Relaxed structures from a DFT study of Al at the coincidence interface of Cu(111) with β-Si3N4(0001)

They can include metastable forms and reference structures, such as a clean host or a free molecule. Learned potentials proposed many of the starting structures, and made any amorphous part.

A slab (AlCu59N32Si24), relaxed in r2SCAN with the first 23 atoms held:
116
Lattice="7.5849 0 0 -3.7924 6.5687 0 0 0 37.65" pbc="T T F"
N 2.398 0.211 15.464
N 6.218 1.977 15.464
Si 0.215 2.674 15.516
N 0.006 4.386 15.549
N 2.779 4.402 15.464
Si -1.581 5.061 15.516
Si 1.384 5.423 15.516
Si 2.376 1.151 16.909
Si 5.415 1.488 16.909
N 1.024 2.183 16.947
N 3.798 2.197 16.91
Si 3.604 3.951 16.909
N -2.411 4.607 16.947
N 1.406 6.37 16.947
Cu 0.073 2.856 18.585
Cu -1.353 5.094 18.585
Cu 1.298 5.21 18.585
Cu 3.698 0.677 18.944
Cu 5.165 2.87 18.944
Cu 2.532 3.043 18.944
Cu 1.276 0.68 18.962
Cu 6.373 0.77 18.962
Cu 3.747 5.14 18.962
N 0.006 4.387 6.497
N 2.366 0.26 6.712
N 6.191 1.925 6.713
N 2.837 4.406 6.712
Si -0.025 2.71 6.967
Si 1.473 5.198 6.967
Si -1.431 5.252 6.967
Si 2.403 1.184 8.116
Si 5.373 1.495 8.116
Si 3.618 3.911 8.116
N 3.798 2.197 8.157
N 1.031 2.27 8.218
N -2.34 4.557 8.218
N 1.326 6.333 8.219
N 2.349 0.248 9.64
N 6.21 1.916 9.641
N 0.006 4.386 9.645
N 2.835 4.426 9.64
Si 0.184 2.659 9.695
Si -1.579 5.096 9.695
Si 1.412 5.404 9.695
Si 2.412 1.171 11.101
Si 5.38 1.509 11.101
N 1.013 2.193 11.132
N 3.798 2.197 11.111
Si 3.603 3.911 11.101
N -2.397 4.611 11.132
N 1.401 6.355 11.132
N 2.387 0.226 12.563
N 6.211 1.96 12.563
Si 0.203 2.672 12.588
N 0.006 4.386 12.589
N 2.797 4.404 12.563
Si -1.577 5.073 12.588
Si 1.392 5.414 12.588
Si 2.409 1.169 14.017
Si 5.383 1.508 14.017
N 1.01 2.185 14.038
N 3.798 2.197 14.043
Si 3.603 3.913 14.017
N -2.403 4.617 14.038
N 1.41 6.357 14.038
Cu 0.005 4.386 20.653
Cu 5.051 -0.001 20.926
Cu -1.215 2.215 20.938
Cu 1.266 2.209 20.926
Cu -2.512 4.382 20.926
Cu 2.494 4.415 20.939
Cu -1.266 6.528 20.939
Cu 0.005 0.007 20.981
Cu 3.797 2.197 20.959
Cu -0.001 1.477 23.005
Cu 2.52 1.461 22.988
Cu 5.064 1.472 22.989
Cu -1.252 3.67 22.959
Cu 1.245 3.669 22.956
Cu 3.781 3.671 22.99
Cu -2.528 5.843 23.004
Cu -0.003 5.832 22.957
Cu 2.518 5.851 23.004
Cu 3.785 0.741 25.038
Cu -0.007 2.939 25.047
Cu 2.512 2.932 25.04
Cu 5.046 2.941 25.038
Cu -1.274 5.12 25.045
Cu 1.248 5.124 25.047
Cu 1.246 0.745 25.062
Cu 6.312 0.741 25.061
Cu 3.783 5.131 25.061
Cu 2.515 0.015 27.097
Cu 5.048 0.014 27.11
Cu 7.571 0.016 27.142
Cu 1.25 2.21 27.121
Cu 3.784 2.202 27.107
Cu 6.311 2.204 27.099
Cu -0.016 4.396 27.116
Cu 2.512 4.394 27.109
Cu 5.045 4.397 27.107
Cu 2.506 1.454 29.15
Cu 5.062 1.466 29.148
Cu 3.79 3.683 29.15
Cu -0.02 1.503 29.199
Cu -1.27 3.676 29.182
Cu -2.515 5.841 29.177
Cu -0.022 5.841 29.182
Cu 2.491 5.845 29.2
Al 1.22 3.687 29.299
Cu 1.273 0.735 31.144
Cu 3.824 0.746 31.142
Cu 5.064 2.894 31.141
Cu 3.8 5.11 31.143
Cu 6.334 0.729 31.159
Cu 2.636 2.864 31.176

A slab (AlCu59N32Si24), relaxed in r2SCAN with the first 23 atoms held:
116
Lattice="7.5849 0 0 -3.7924 6.5687 0 0 0 37.65" pbc="T T F"
N 2.398 0.211 15.464
N 6.218 1.977 15.464
Si 0.215 2.674 15.516
N 0.006 4.386 15.549
N 2.779 4.402 15.464
Si -1.581 5.061 15.516
Si 1.384 5.423 15.516
Si 2.376 1.151 16.909
Si 5.415 1.488 16.909
N 1.024 2.183 16.947
N 3.798 2.197 16.91
Si 3.604 3.951 16.909
N -2.411 4.607 16.947
N 1.406 6.37 16.947
Cu 0.073 2.856 18.585
Cu -1.353 5.094 18.585
Cu 1.298 5.21 18.585
Cu 3.698 0.677 18.944
Cu 5.165 2.87 18.944
Cu 2.532 3.043 18.944
Cu 1.276 0.68 18.962
Cu 6.373 0.77 18.962
Cu 3.747 5.14 18.962
N 0.006 4.386 6.496
N 2.367 0.26 6.712
N 6.191 1.925 6.712
N 2.837 4.405 6.712
Si -0.025 2.71 6.966
Si 1.473 5.197 6.966
Si -1.43 5.251 6.966
Si 2.403 1.184 8.116
Si 5.373 1.495 8.116
Si 3.619 3.911 8.116
N 3.798 2.196 8.156
N 1.031 2.269 8.218
N -2.34 4.557 8.218
N 1.327 6.332 8.218
N 2.35 0.248 9.64
N 6.21 1.916 9.64
N 0.006 4.386 9.644
N 2.835 4.425 9.64
Si 0.184 2.659 9.695
Si -1.579 5.095 9.695
Si 1.412 5.404 9.695
Si 2.412 1.17 11.1
Si 5.38 1.509 11.1
N 1.013 2.193 11.131
N 3.798 2.196 11.11
Si 3.603 3.91 11.1
N -2.397 4.611 11.132
N 1.402 6.355 11.131
N 2.387 0.226 12.563
N 6.211 1.96 12.563
Si 0.203 2.672 12.588
N 0.006 4.386 12.589
N 2.797 4.404 12.563
Si -1.577 5.072 12.588
Si 1.392 5.414 12.588
Si 2.409 1.169 14.017
Si 5.383 1.507 14.017
N 1.01 2.185 14.037
N 3.798 2.196 14.043
Si 3.603 3.913 14.017
N -2.403 4.617 14.038
N 1.41 6.357 14.037
Cu 0.006 4.385 20.652
Cu -1.215 2.214 20.938
Cu 1.267 2.207 20.927
Cu -2.512 4.382 20.926
Cu 2.496 4.414 20.94
Cu -1.266 6.528 20.938
Cu 1.26 6.567 20.925
Cu 0.005 0.007 20.982
Cu 3.797 2.197 20.96
Cu 0.001 1.476 23.006
Cu 2.522 1.458 22.99
Cu 5.067 1.47 22.99
Cu -1.25 3.667 22.955
Cu 1.247 3.667 22.957
Cu 3.784 3.669 22.991
Cu -2.527 5.843 23.004
Cu 0 5.83 22.954
Cu 2.52 5.849 23.004
Cu 3.791 0.734 25.037
Cu 2.515 2.929 25.038
Cu 5.054 2.936 25.037
Cu -1.264 5.115 25.04
Cu 1.252 5.12 25.049
Cu 1.251 0.74 25.062
Cu 6.318 0.736 25.065
Cu -0.005 2.936 25.05
Cu 3.789 5.127 25.06
Cu 2.52 0.004 27.095
Cu 5.049 0.007 27.116
Cu 7.576 0.011 27.148
Cu -1.27 2.203 27.107
Cu 1.251 2.202 27.111
Cu 3.786 2.197 27.096
Cu -2.53 4.394 27.103
Cu -0.01 4.391 27.129
Cu 2.518 4.395 27.098
Cu 2.499 1.455 29.128
Cu 3.782 3.68 29.127
Cu -0.018 1.507 29.197
Cu 5.054 1.466 29.152
Cu -1.263 3.671 29.189
Cu 1.243 3.669 29.203
Cu -2.509 5.832 29.186
Cu -0.016 5.833 29.189
Cu 2.485 5.836 29.195
Cu 3.785 0.768 31.148
Cu 5.021 2.909 31.148
Cu 1.254 0.737 31.151
Cu 6.314 0.733 31.158
Al 2.549 2.905 31.231
Cu 3.779 5.114 31.151

A slab (AlCu60N32Si24), relaxed in r2SCAN with the first 23 atoms held:
117
Lattice="7.5849 0 0 -3.7924 6.5687 0 0 0 37.65" pbc="T T F"
N 2.398 0.211 15.464
N 6.218 1.977 15.464
Si 0.215 2.674 15.516
N 0.006 4.386 15.549
N 2.779 4.402 15.464
Si -1.581 5.061 15.516
Si 1.384 5.423 15.516
Si 2.376 1.151 16.909
Si 5.415 1.488 16.909
N 1.024 2.183 16.947
N 3.798 2.197 16.91
Si 3.604 3.951 16.909
N -2.411 4.607 16.947
N 1.406 6.37 16.947
Cu 0.073 2.856 18.585
Cu -1.353 5.094 18.585
Cu 1.298 5.21 18.585
Cu 3.698 0.677 18.944
Cu 5.165 2.87 18.944
Cu 2.532 3.043 18.944
Cu 1.276 0.68 18.962
Cu 6.373 0.77 18.962
Cu 3.747 5.14 18.962
Si 1.382 5.643 6.544
Al 7.412 0.068 6.574
N -0.034 4.507 6.558
Si -1.712 5.093 6.697
N 1.713 0.222 6.804
N 2.967 4.879 6.848
N 6.548 1.737 6.881
Si 0.034 2.965 7.173
N 3.771 2.211 7.949
Si 2.348 1.2 8.119
Si 3.603 3.951 8.139
Si 5.362 1.518 8.164
N -2.304 4.439 8.223
N 1.242 6.408 8.22
N 1.151 2.449 8.315
N 2.318 0.257 9.605
N 2.832 4.459 9.636
Si 1.4 5.447 9.637
N 6.227 1.949 9.654
N 0.005 4.414 9.665
Si -1.581 5.086 9.662
Si 0.203 2.713 9.768
N 3.798 2.207 11.047
Si 2.415 1.171 11.096
Si 5.383 1.511 11.111
Si 3.603 3.932 11.096
N -2.396 4.627 11.117
N 1.404 6.363 11.118
N 1.02 2.192 11.166
N 2.399 0.229 12.552
N 6.206 1.968 12.568
Si 0.2 2.676 12.614
N 0.007 4.387 12.582
N 2.799 4.406 12.557
Si -1.576 5.075 12.582
Si 1.393 5.419 12.577
Si 2.413 1.167 14.02
Si 5.381 1.506 14.025
N 1.012 2.18 14.042
N 3.798 2.199 14.023
Si 3.603 3.918 14.019
N -2.402 4.623 14.028
N 1.41 6.356 14.03
Cu 0.005 4.387 20.653
Cu -1.215 2.215 20.941
Cu 1.266 2.21 20.926
Cu -2.512 4.383 20.926
Cu 2.494 4.415 20.941
Cu -1.266 6.528 20.941
Cu 1.258 6.567 20.927
Cu 0.004 0.008 20.981
Cu 3.797 2.197 20.958
Cu 0.002 1.477 23.006
Cu 2.522 1.46 22.987
Cu 5.067 1.471 22.989
Cu -1.251 3.67 22.96
Cu 1.244 3.669 22.956
Cu 3.783 3.669 22.988
Cu -2.527 5.843 23.007
Cu -0.002 5.831 22.959
Cu 2.52 5.85 23.005
Cu 3.791 0.736 25.037
Cu -0.003 2.936 25.05
Cu 2.516 2.93 25.035
Cu 5.053 2.938 25.037
Cu 1.253 5.12 25.049
Cu 1.254 0.742 25.062
Cu 6.319 0.737 25.062
Cu -1.266 5.116 25.051
Cu 3.79 5.125 25.061
Cu 2.519 0.011 27.103
Cu 5.047 0.011 27.11
Cu 7.574 0.013 27.141
Cu -1.272 2.205 27.1
Cu 1.253 2.206 27.111
Cu 3.782 2.202 27.096
Cu -2.535 4.394 27.112
Cu -0.01 4.392 27.124
Cu 2.517 4.394 27.1
Cu 2.497 1.464 29.137
Cu 5.06 1.466 29.137
Cu 3.777 3.684 29.137
Cu -0.016 1.512 29.185
Cu -1.263 3.674 29.186
Cu 1.234 3.676 29.188
Cu -2.512 5.839 29.184
Cu -0.015 5.836 29.186
Cu 2.483 5.834 29.186
Cu 1.247 0.745 31.134
Cu 6.308 0.742 31.135
Cu 3.779 0.786 31.123
Cu 2.553 2.912 31.124
Cu 5.005 2.912 31.123
Cu 3.781 5.126 31.135

A slab (AlCu59N32Si24), relaxed in r2SCAN with the first 23 atoms held:
116
Lattice="7.5849 0 0 -3.7924 6.5687 0 0 0 37.65" pbc="T T F"
N 2.398 0.211 15.464
N 6.218 1.977 15.464
Si 0.215 2.674 15.516
N 0.006 4.386 15.549
N 2.779 4.402 15.464
Si -1.581 5.061 15.516
Si 1.384 5.423 15.516
Si 2.376 1.151 16.909
Si 5.415 1.488 16.909
N 1.024 2.183 16.947
N 3.798 2.197 16.91
Si 3.604 3.951 16.909
N -2.411 4.607 16.947
N 1.406 6.37 16.947
Cu 0.073 2.856 18.585
Cu -1.353 5.094 18.585
Cu 1.298 5.21 18.585
Cu 3.698 0.677 18.944
Cu 5.165 2.87 18.944
Cu 2.532 3.043 18.944
Cu 1.276 0.68 18.962
Cu 6.373 0.77 18.962
Cu 3.747 5.14 18.962
N 0.006 4.387 6.497
N 2.366 0.26 6.712
N 6.191 1.926 6.712
N 2.837 4.406 6.712
Si -0.025 2.71 6.967
Si 1.473 5.198 6.967
Si -1.431 5.252 6.966
Si 2.403 1.184 8.116
Si 5.373 1.496 8.116
Si 3.618 3.912 8.116
N 3.798 2.197 8.157
N 1.031 2.27 8.218
N -2.34 4.557 8.218
N 1.326 6.333 8.218
N 2.35 0.248 9.64
N 6.21 1.917 9.64
N 0.006 4.386 9.645
N 2.835 4.426 9.64
Si 0.184 2.659 9.695
Si -1.579 5.096 9.695
Si 1.412 5.404 9.695
Si 2.412 1.171 11.101
Si 5.38 1.509 11.101
N 1.013 2.193 11.132
N 3.798 2.197 11.111
Si 3.603 3.911 11.1
N -2.397 4.611 11.131
N 1.402 6.356 11.132
N 2.387 0.226 12.563
N 6.211 1.96 12.563
Si 0.203 2.672 12.588
N 0.006 4.386 12.589
N 2.797 4.404 12.563
Si -1.577 5.073 12.588
Si 1.392 5.414 12.588
Si 2.409 1.169 14.017
Si 5.383 1.508 14.017
N 1.01 2.185 14.038
N 3.798 2.197 14.043
Si 3.603 3.913 14.017
N -2.403 4.617 14.037
N 1.41 6.357 14.038
Cu 0.006 4.387 20.653
Cu 5.052 0 20.926
Cu -1.214 2.216 20.938
Cu 1.267 2.209 20.926
Cu -2.511 4.384 20.926
Cu 2.495 4.416 20.939
Cu -1.266 6.528 20.94
Cu 0.006 0.008 20.98
Cu 3.798 2.198 20.959
Cu 0.001 1.478 23.005
Cu 2.521 1.46 22.985
Cu 5.068 1.474 22.99
Cu -1.25 3.672 22.957
Cu 1.246 3.671 22.954
Cu 3.783 3.672 22.989
Cu -2.528 5.845 23.006
Cu -0.001 5.833 22.959
Cu 2.52 5.852 23.004
Cu 3.787 0.743 25.032
Cu -0.006 2.942 25.046
Cu 2.513 2.933 25.031
Cu 5.051 2.942 25.038
Cu -1.27 5.122 25.049
Cu 1.25 5.125 25.047
Cu 1.248 0.745 25.062
Cu 6.316 0.741 25.064
Cu 3.788 5.131 25.064
Cu 2.516 0.02 27.096
Cu 5.043 0.019 27.11
Cu -1.27 2.214 27.102
Cu 1.253 2.207 27.105
Cu 3.784 2.208 27.099
Cu -2.532 4.398 27.115
Cu -0.013 4.396 27.121
Cu 2.517 4.394 27.099
Cu 7.568 0.014 27.157
Cu 2.506 1.476 29.136
Cu 3.788 3.691 29.15
Cu -0.006 1.518 29.189
Cu 5.066 1.48 29.151
Cu -1.262 3.678 29.194
Cu 1.225 3.664 29.188
Cu -2.501 5.848 29.191
Cu -0.032 5.842 29.186
Al 2.458 5.824 29.268
Cu 1.277 0.768 31.147
Cu 3.804 0.8 31.128
Cu 2.572 2.94 31.128
Cu 5.021 2.928 31.145
Cu 6.353 0.797 31.189
Cu 3.844 5.148 31.188
